Relaxed surfaces of CsNi3Si2Ge2 (R-3m)

Miller indices refer to the conventional cell with roughly a = 4.9 Å, c = 43.6 Å. A slab's termination, or an adsorbate's site, needn't be the most stable one. Unless it was free, the lattice is the bulk crystal's, which may come from another functional.

A (0001) slab (2 Cs, 4 Ge, 6 Ni and 4 Si atoms), relaxed in r2SCAN+rVV10:
16
Lattice="4.8655 0 0 -2.4328 4.2137 0 0 0 28.2962" pbc="T T F"
Cs 0 0 8.029
Ge 2.433 1.405 10.329
Ge 0 2.809 10.33
Ni 2.433 0 12.331
Ni -1.216 2.107 12.331
Ni 1.216 2.107 12.331
Si 0 0 12.926
Si 2.433 1.405 14.148
Si 0 2.809 14.148
Si 0 0 15.371
Ni 2.433 0 15.965
Ni -1.216 2.107 15.965
Ni 1.216 2.107 15.965
Ge 2.433 1.405 17.966
Ge 0 2.809 17.968
Cs 0 0 20.268

A (10-11) slab (6 Cs, 12 Ge, 18 Ni and 12 Si atoms), relaxed in r2SCAN+rVV10 with the first 16 atoms held:
48
Lattice="4.8655 0 0 -2.4328 14.602 0 0 0 28.5042" pbc="T T F"
Cs 2.433 6.336 12.384
Si 2.433 1.617 12.84
Ni 0 2.213 12.783
Ni 2.433 13.2 13.131
Si 0 13.795 13.074
Cs 0 9.077 13.53
Ge 0 4.336 13.989
Si 0 0.539 14.355
Ge 2.433 11.352 14.722
Ni 1.216 2.415 14.879
Ni 3.65 2.415 14.879
Ni -1.216 13.403 15.229
Ni 1.216 13.403 15.229
Ge 2.433 4.466 15.387
Si 2.433 0.676 15.753
Ge 0 11.482 16.12
Cs 0 4.221 7.115
Cs 2.433 9.936 8.081
Ni 2.433 1.602 8.607
Si 0 1.15 8.793
Ni 0 12.92 8.934
Si 2.433 13.375 9.025
Ge 2.433 3.787 9.595
Si 2.433 0.108 10.246
Ge 0 10.992 10.345
Ni 1.227 2.023 10.735
Ni 3.638 2.023 10.735
Ge 0 4.075 11.058
Ni -1.207 12.936 11.106
Ni 1.207 12.936 11.106
Si 0 0.239 11.442
Ge 2.433 10.986 11.833
Cs 0 7.062 16.772
Si 0 2.03 17.026
Ni 2.433 2.55 16.971
Si 2.433 14.144 17.231
Ni 0 13.669 17.277
Ge 2.433 4.719 18.261
Si 2.433 0.904 18.747
Ge 0 11.621 18.773
Ni 1.176 2.815 19.006
Ni 3.69 2.815 19.006
Ni -1.263 13.629 19.288
Ni 1.263 13.629 19.288
Si 0 0.957 19.549
Ge 0 4.773 19.671
Ge 2.433 11.671 20.023
Cs 2.433 7.717 20.616

A (11-26) slab (12 Cs, 24 Ge, 36 Ni and 24 Si atoms), relaxed in r2SCAN+rVV10 with the first 36 atoms held:
96
Lattice="8.4274 0 0 2.8091 15.3271 0 0 0 31.6975" pbc="T T F"
Ge 5.618 5.538 13.486
Ge 8.427 5.533 13.485
Ge 4.214 13.532 13.597
Ge 9.832 13.537 13.599
Ni 7.023 7.427 14.119
Ni 4.916 11.257 14.119
Ni 9.13 11.257 14.118
Cs 4.214 0.244 14.28
Si 2.809 7.994 14.309
Si 5.618 9.148 14.695
Si 8.427 9.15 14.696
Cs 7.023 2.727 15.111
Si 2.809 10.304 15.082
Ni 4.916 7.041 15.273
Ni 9.129 7.041 15.272
Ni 7.022 10.871 15.272
Ge 1.405 4.765 15.793
Ge 4.214 4.761 15.792
Ge 5.618 12.765 15.906
Ge 8.427 12.76 15.904
Ni 2.81 6.655 16.426
Ni 4.916 10.485 16.425
Ni 9.13 10.484 16.426
Si 7.023 7.222 16.616
Cs 2.809 14.799 16.587
Si 4.214 8.377 17.003
Si 9.832 8.376 17.002
Cs 2.809 1.954 17.418
Si 7.023 9.531 17.389
Ni 4.916 6.269 17.579
Ni 9.129 6.268 17.58
Ni 2.809 10.098 17.579
Ge 5.618 3.993 18.1
Ge 8.427 3.989 18.099
Ge 4.214 11.988 18.211
Ge 9.832 11.992 18.213
Cs 2.783 6.165 7.675
Ge 8.275 7.77 8.511
Ni 4.523 9.369 8.548
Ge 5.852 7.518 8.664
Ni 7.002 9.46 9.627
Ni 9.461 12.752 9.689
Si 2.777 9.415 9.87
Si 8.8 10.7 9.986
Si 5.22 10.787 10.027
Cs 6.992 4.466 10.161
Ni 7.011 12.026 10.52
Ni 9.142 8.528 10.572
Si 2.795 11.843 10.658
Ni 5.021 8.481 10.753
Cs 8.457 0.368 10.92
Ge 5.804 14.085 10.88
Ge 8.214 14.167 11.016
Ge 1.409 6.298 11.13
Ge 4.212 6.288 11.2
Ni 4.861 12.118 11.789
Ni 2.794 8.144 11.854
Ni 9.027 12.051 11.93
Si 7.027 8.774 11.984
Si 4.182 9.939 12.334
Si 9.855 9.94 12.319
Cs 2.773 3.355 12.534
Si 6.996 11.079 12.758
Ni 4.878 7.825 13.025
Ni 9.095 7.842 12.955
Ni 2.805 11.652 13.031
Ni 7.027 5.873 18.666
Ni 4.954 9.7 18.672
Ni 9.164 9.683 18.742
Si 2.836 6.447 18.939
Cs 7.059 14.17 19.163
Si 5.65 7.587 19.364
Si 8.405 7.585 19.379
Si 2.805 8.752 19.713
Ni 9.232 5.475 19.768
Ni 7.037 9.381 19.843
Ni 4.971 5.407 19.909
Ge 5.62 11.238 20.498
Ge 8.423 11.227 20.568
Ge 1.618 3.359 20.682
Cs 6.994 1.831 20.778
Ge 4.028 3.44 20.818
Ni 4.811 9.045 20.944
Si 7.037 5.682 21.04
Ni 9.118 8.997 21.126
Ni 2.821 5.499 21.177
Cs 2.84 13.059 21.537
Si 4.612 6.739 21.67
Si 9.459 6.825 21.711
Si 7.055 8.11 21.828
Ni 8.799 4.773 22.008
Ni 2.83 8.066 22.07
Ge 3.98 10.008 23.033
Ni 5.309 8.156 23.149
Ge 9.984 9.755 23.186
Cs 7.049 11.361 24.022

A (11-29) slab (12 Cs, 24 Ge, 36 Ni and 24 Si atoms), relaxed in r2SCAN+rVV10 with the first 44 atoms held:
96
Lattice="8.4274 0 0 -1.4046 16.2638 0 0 0 32.5977" pbc="T T F"
Ni 0.702 3.178 13.31
Ni 4.916 3.178 13.31
Ge 0 0.848 13.501
Ge 5.618 0.852 13.503
Si 7.023 6.435 13.584
Ni 2.809 6.97 13.853
Ni 7.023 2.632 14.397
Si 2.809 3.167 14.665
Ge 1.405 8.754 14.749
Ge 4.214 8.75 14.747
Cs 5.618 14.103 14.712
Ni 0.703 6.424 14.939
Ni 4.916 6.423 14.94
Si 0 4.256 15.212
Si 5.618 4.254 15.211
Ni 0.702 2.087 15.484
Ni 4.916 2.086 15.484
Cs 7.023 10.671 15.711
Ge 0 16.024 15.677
Ge 2.809 16.02 15.675
Si 2.809 5.343 15.758
Ni 7.022 5.878 16.027
Ni 2.81 1.541 16.571
Si 7.023 2.075 16.839
Ge 0 7.658 16.921
Ge 5.618 7.663 16.923
Cs 1.405 13.011 16.886
Ni 0.703 5.332 17.114
Ni 4.916 5.332 17.113
Si 1.405 3.163 17.385
Si 4.214 3.164 17.386
Ni 0.702 0.995 17.658
Ni 4.916 0.995 17.658
Ge 7.023 14.928 17.849
Si 7.023 4.252 17.932
Cs 2.809 9.58 17.885
Ge 4.214 14.932 17.851
Ni 2.809 4.786 18.201
Ni 7.023 0.449 18.745
Si 2.809 0.984 19.014
Ge 1.405 6.571 19.097
Ge 4.214 6.567 19.095
Ni 0.703 4.24 19.287
Ni 4.916 4.24 19.288
Cs 2.803 2.28 7.862
Ge -0.129 3.765 8.888
Ge 5.872 3.511 8.967
Ni 4.538 5.359 9.136
Cs 7.051 0.251 10.072
Ni 7.02 5.272 10.226
Si 2.794 5.193 10.46
Ni 1.056 8.518 10.749
Si 0.391 6.445 10.771
Si 5.244 6.534 10.819
Ni 0.729 4.212 11.045
Ni 5.02 4.156 11.175
Ge 1.438 1.927 11.291
Ge 4.219 1.902 11.332
Ni 7.035 7.689 11.474
Si 2.827 7.495 11.563
Ge 5.834 9.671 12.075
Ni 2.813 3.667 12.254
Ge -0.185 9.747 12.252
Cs 1.308 15.056 12.383
Si 7.037 4.265 12.467
Cs 2.889 11.227 12.467
Ni 4.892 7.611 12.753
Ni 0.606 7.521 12.879
Si 1.421 5.363 12.974
Si 4.208 5.371 12.974
Si 5.624 2.047 19.624
Si -0.017 2.056 19.623
Ni -0.606 16.162 19.719
Ni 3.535 16.072 19.844
Si 2.795 3.154 20.131
Cs 5.538 12.455 20.131
Cs 7.12 8.626 20.215
Ni 7.019 3.751 20.344
Ge 0.185 13.935 20.346
Ge 2.593 14.012 20.523
Si 5.601 16.187 21.035
Ni 1.392 15.994 21.124
Ge -0.034 5.492 21.306
Ge 5.612 5.516 21.266
Ni 4.812 3.263 21.423
Ni 0.675 3.206 21.553
Si 4.588 0.885 21.779
Si 1.013 0.974 21.826
Ni -1.056 15.164 21.849
Si 7.037 2.226 22.137
Ni 2.812 2.146 22.372
Cs 2.781 7.168 22.525
Ni 5.294 2.06 23.461
Ge 3.96 3.908 23.631
Ge 1.533 3.654 23.71
Cs 7.029 5.139 24.735

A (11-20) slab (12 Cs, 24 Ge, 36 Ni and 24 Si atoms), relaxed in r2SCAN+rVV10 with the first 32 atoms held:
96
Lattice="8.4274 0 0 2.8091 14.5343 0 0 0 29.7607" pbc="T T F"
Ni 2.107 1.816 13.056
Ni 6.321 1.816 13.056
Ni 4.916 12.719 13.056
Ni 9.129 12.719 13.056
Si 2.809 -0.001 14.272
Si 5.618 0.001 14.272
Si 8.427 1.218 14.272
Ni 4.213 1.816 14.272
Ge 2.809 3.813 14.272
Ge 5.618 3.808 14.272
Cs 8.427 5.958 14.272
Cs 2.809 8.576 14.272
Ge 5.618 10.726 14.272
Ge 8.427 10.721 14.272
Ni 7.023 12.719 14.272
Si 2.809 13.317 14.272
Ni 2.107 1.816 15.488
Ni 6.321 1.816 15.489
Ni 4.916 12.719 15.489
Ni 9.129 12.719 15.488
Si 1.405 0.001 16.705
Si 7.023 -0.001 16.705
Si 4.214 1.218 16.705
Ni 8.427 1.816 16.705
Ge 1.405 3.808 16.705
Ge 7.023 3.813 16.705
Cs 4.214 5.958 16.705
Cs 7.023 8.576 16.705
Ge 4.214 10.721 16.705
Ge 9.832 10.726 16.705
Ni 2.81 12.719 16.705
Si 7.023 13.317 16.705
Ni 0.876 0.826 8.048
Ge 2.65 2.289 8.039
Cs 8.906 5.01 8.04
Cs 2.33 9.524 8.04
Ge 8.586 12.245 8.039
Ni 10.36 13.709 8.048
Ni 6.87 1.508 8.257
Ni 4.367 13.026 8.257
Ge 5.89 3.479 8.978
Ge 5.346 11.055 8.978
Si 2.75 0.058 9.251
Si 8.486 14.476 9.251
Ni 4.332 1.767 9.482
Ni 6.905 12.767 9.482
Si 8.429 1.89 9.702
Si 2.807 12.644 9.702
Ni 2.124 1.878 10.577
Ni 9.112 12.656 10.577
Ni 6.33 1.797 10.699
Ni 4.906 12.737 10.699
Cs 4.186 5.626 11.215
Cs 7.051 8.908 11.215
Ge 1.357 3.828 11.74
Ge 7.074 3.845 11.731
Ge 4.162 10.689 11.731
Ge 9.879 10.706 11.74
Si 1.422 0.029 11.8
Si 4.218 1.229 11.835
Si 7.019 13.305 11.835
Si 9.814 14.505 11.8
Ni 8.436 1.806 11.941
Ni 2.8 12.728 11.941
Ni 2.07 1.779 17.927
Ni 6.352 1.8 17.926
Ni 4.884 12.734 17.926
Ni 9.167 12.755 17.927
Ni 4.213 1.968 18.967
Ni 7.024 12.566 18.967
Si 8.423 1.24 19.081
Ge 2.659 3.851 19.114
Ge 8.577 10.683 19.114
Si 2.814 13.294 19.081
Si 2.884 0.003 19.169
Ge 5.735 3.903 19.162
Ge 5.501 10.632 19.162
Si 8.353 14.531 19.169
Ni 2.188 1.866 20.417
Ni 6.231 1.858 20.402
Ni 5.006 12.677 20.402
Ni 9.048 12.668 20.417
Cs 3.449 7.205 20.52
Cs 7.787 7.329 20.52
Si 4.212 1.162 21.178
Si 7.024 13.372 21.178
Si 7.162 0.004 21.3
Ni 8.43 1.902 21.312
Ge 1.213 4.017 21.304
Ge 10.023 10.517 21.304
Ni 2.807 12.632 21.312
Si 4.074 14.53 21.3
Ge 7.101 3.92 21.426
Ge 4.135 10.614 21.426
Cs 4.108 3.65 23.447
Cs 7.128 10.884 23.447

A (10-11) slab (10 Cs, 20 Ge, 30 Ni and 20 Si atoms), relaxed in r2SCAN+rVV10:
80
Lattice="4.8655 0 0 -2.4328 14.602 0 0 0 37.1164" pbc="T T F"
Cs 0 9.104 7.445
Ni 2.433 12.191 8.378
Si 0 12.447 8.496
Ge 0 3.117 8.866
Si 2.433 14.157 9.382
Ge 2.433 10.292 9.806
Ni 1.162 1.426 10.063
Ni 3.704 1.426 10.063
Ge 2.433 3.404 10.203
Ni -1.256 12.338 10.531
Ni 1.256 12.338 10.531
Si 0 14.243 10.552
Cs 0 5.934 11.015
Ge 0 10.516 11.332
Ni 2.433 1.368 12.123
Si 0 1.072 12.155
Ni 0 12.943 12.498
Si 2.433 13.287 12.47
Ge 2.433 3.659 12.907
Cs 2.433 8.513 12.866
Si 2.433 0.09 13.947
Ge 0 10.943 13.992
Ni 1.205 1.993 14.152
Ni 3.661 1.993 14.152
Ge 0 4.077 14.333
Ni -1.228 12.905 14.609
Ni 1.228 12.905 14.609
Si 0 0.261 15.101
Ge 2.433 10.971 15.465
Cs 2.433 6.025 15.747
Ni 0 2.325 16.241
Si 2.433 1.656 16.324
Si 0 13.787 16.616
Ni 2.433 13.197 16.67
Cs 0 8.937 16.974
Ge 0 4.363 17.55
Si 0 0.553 17.8
Ge 2.433 11.35 18.197
Ni 1.216 2.399 18.362
Ni 3.649 2.399 18.362
Ni -1.216 13.419 18.755
Ni 1.216 13.419 18.755
Ge 2.433 4.468 18.92
Si 2.433 0.663 19.316
Ge 0 11.455 19.567
Cs 0 6.881 20.142
Ni 2.433 2.621 20.446
Si 0 2.031 20.501
Si 2.433 14.162 20.792
Ni 0 13.492 20.875
Cs 2.433 9.793 21.369
Ge 2.433 4.847 21.652
Si 2.433 0.955 22.016
Ni 1.228 2.913 22.507
Ni 3.638 2.913 22.507
Ge 0 11.741 22.784
Ni -1.205 13.825 22.964
Ni 1.205 13.825 22.964
Ge 0 4.875 23.125
Si 0 1.125 23.169
Ge 2.433 12.159 24.209
Cs 2.433 7.305 24.25
Si 2.433 2.531 24.646
Ni 0 2.875 24.619
Si 2.433 0.144 24.961
Ni 2.433 14.45 24.993
Ge 0 5.302 25.785
Cs 0 9.884 26.102
Si 0 1.575 26.565
Ni 1.256 3.48 26.586
Ni 3.61 3.48 26.586
Ge 2.433 12.414 26.914
Ni -1.162 14.392 27.053
Ni 1.162 14.392 27.053
Ge 2.433 5.526 27.311
Si 2.433 1.661 27.735
Ge 0 12.701 28.25
Si 0 3.371 28.62
Ni 2.433 3.627 28.738
Cs 0 6.714 29.672

A (01-12) slab (6 Cs, 12 Ge, 18 Ni and 12 Si atoms), relaxed in r2SCAN+rVV10:
48
Lattice="4.8655 0 0 0 14.8033 0 0 0 28.3292" pbc="T T F"
Cs 0 4.858 7.426
Ni 2.433 1.808 8.349
Si 0 1.575 8.476
Ge 2.433 11.104 8.471
Si 2.433 14.607 9.271
Ge 0 10.687 9.751
Ni 1.264 12.708 9.778
Ni 3.602 12.708 9.778
Ge 2.433 3.626 9.852
Ni 1.251 1.518 10.501
Ni 3.615 1.518 10.501
Cs 2.433 8.02 10.505
Si 0 14.434 10.561
Ge 0 3.343 11.344
Ni 0 12.458 11.776
Si 2.433 12.904 11.87
Si 2.433 0.491 12.398
Ni 0 1.038 12.521
Ge 0 10.154 12.46
Cs 2.433 4.907 13.224
Si 0 13.759 13.566
Ni 1.221 11.796 13.759
Ni 3.645 11.796 13.759
Ge 2.433 9.708 13.878
Ge 0 2.696 14.451
Ni 1.212 0.608 14.571
Ni 3.654 0.608 14.571
Si 2.433 13.449 14.763
Cs 0 7.498 15.105
Ni 2.433 11.366 15.808
Ge 2.433 2.251 15.869
Si 0 11.913 15.931
Si 0 14.304 16.46
Ni 2.433 14.749 16.553
Ge 2.433 9.062 16.985
Cs 0 4.385 17.824
Ni 1.182 10.887 17.828
Ni 3.684 10.887 17.828
Si 2.433 12.774 17.768
Ge 0 8.778 18.478
Ge 2.433 1.717 18.578
Ni 1.169 14.5 18.551
Ni 3.697 14.5 18.551
Si 0 12.6 19.058
Ge 0 1.301 19.858
Si 2.433 10.83 19.853
Ni 0 10.596 19.98
Cs 2.433 7.547 20.903

A (11-23) slab (12 Cs, 24 Ge, 36 Ni and 24 Si atoms), relaxed in r2SCAN+rVV10:
96
Lattice="8.4274 0 0 -1.4046 14.7365 0 0 0 30.3441" pbc="T T F"
Cs 2.81 12.519 6.635
Ni 2.397 2.68 8.488
Ni 6.001 2.67 8.481
Ge -0.17 11.818 8.588
Ge 5.795 11.798 8.583
Cs 4.124 5.873 8.762
Si 1.747 0.692 9.07
Si 6.671 0.687 9.073
Ni 7.024 13.98 9.064
Ni -0.01 2.07 9.388
Si 2.811 14.417 9.496
Si 4.201 2.062 9.574
Ge 1.184 4.217 9.655
Ge 7.158 4.235 9.667
Ni 0.808 13.462 10.012
Ni 4.813 13.453 10.004
Cs 7.159 8.665 10.051
Ge 1.353 11.197 10.74
Ge 4.311 11.19 10.733
Ni 1.936 2.247 10.906
Ni 6.482 2.239 10.903
Ni 2.818 13.05 11.384
Si 7.03 13.756 11.39
Si 2.783 0.22 11.676
Si 5.647 0.217 11.672
Si -0.002 1.393 11.868
Ni 4.211 2.005 11.912
Ge 5.589 3.974 12.245
Ge 2.84 3.965 12.255
Ni 0.637 12.934 12.4
Ni 4.999 12.935 12.397
Cs 2.947 8.388 12.472
Cs 0.016 5.79 12.649
Ge 0.026 10.674 13.091
Ge 5.643 10.691 13.092
Ni 2.178 1.777 13.27
Ni 6.248 1.774 13.265
Ni 7.032 12.602 13.628
Si 2.813 13.209 13.748
Si -0.005 14.428 13.991
Si 5.629 14.426 13.989
Si 4.213 0.88 14.272
Ni -0.004 1.461 14.375
Ni 0.727 12.365 14.75
Ni 4.901 12.366 14.751
Ge 1.383 3.405 14.899
Ge 7.027 3.406 14.884
Cs 4.204 5.433 15.12
Cs 7.032 8.099 15.224
Ge 1.426 10.126 15.446
Ge 4.209 10.125 15.46
Ni 2.082 1.166 15.594
Ni 6.336 1.165 15.593
Ni 2.813 12.071 15.969
Si 7.024 12.651 16.072
Si 1.41 13.84 16.353
Si 4.202 13.843 16.355
Si -0.003 0.323 16.596
Ni 4.205 0.929 16.716
Ni 0.631 11.755 17.074
Ni 4.989 11.758 17.079
Ge 5.594 2.841 17.252
Ge 2.783 2.858 17.253
Cs 2.793 7.741 17.695
Ni 2.172 0.598 17.944
Ni 6.238 0.597 17.947
Cs -0.138 5.144 17.873
Ge -0.03 9.567 18.09
Ge 5.647 9.558 18.1
Ni 7.025 11.526 18.433
Si 2.811 12.139 18.476
Si 0.026 13.311 18.668
Si 5.59 13.314 18.673
Ni -0.008 0.482 18.96
Si 2.802 14.512 18.954
Ni 0.873 11.284 19.438
Ni 4.755 11.293 19.441
Ge 1.456 2.334 19.604
Ge 6.926 2.341 19.611
Ni 2.001 0.07 20.332
Ni 6.423 0.078 20.34
Cs 4.078 4.866 20.293
Ge 1.625 9.314 20.689
Ge 4.079 9.297 20.677
Si 7.035 11.47 20.77
Si 7.021 13.852 20.848
Ni 2.819 11.462 20.956
Si 1.062 12.84 21.274
Si 4.565 12.845 21.271
Ni 2.808 14.288 21.28
Cs 7.112 7.659 21.582
Ge 2.979 1.713 21.756
Ge 5.442 1.734 21.761
Ni 0.412 10.851 21.856
Ni 5.235 10.862 21.864
Cs -0.001 1.013 23.709
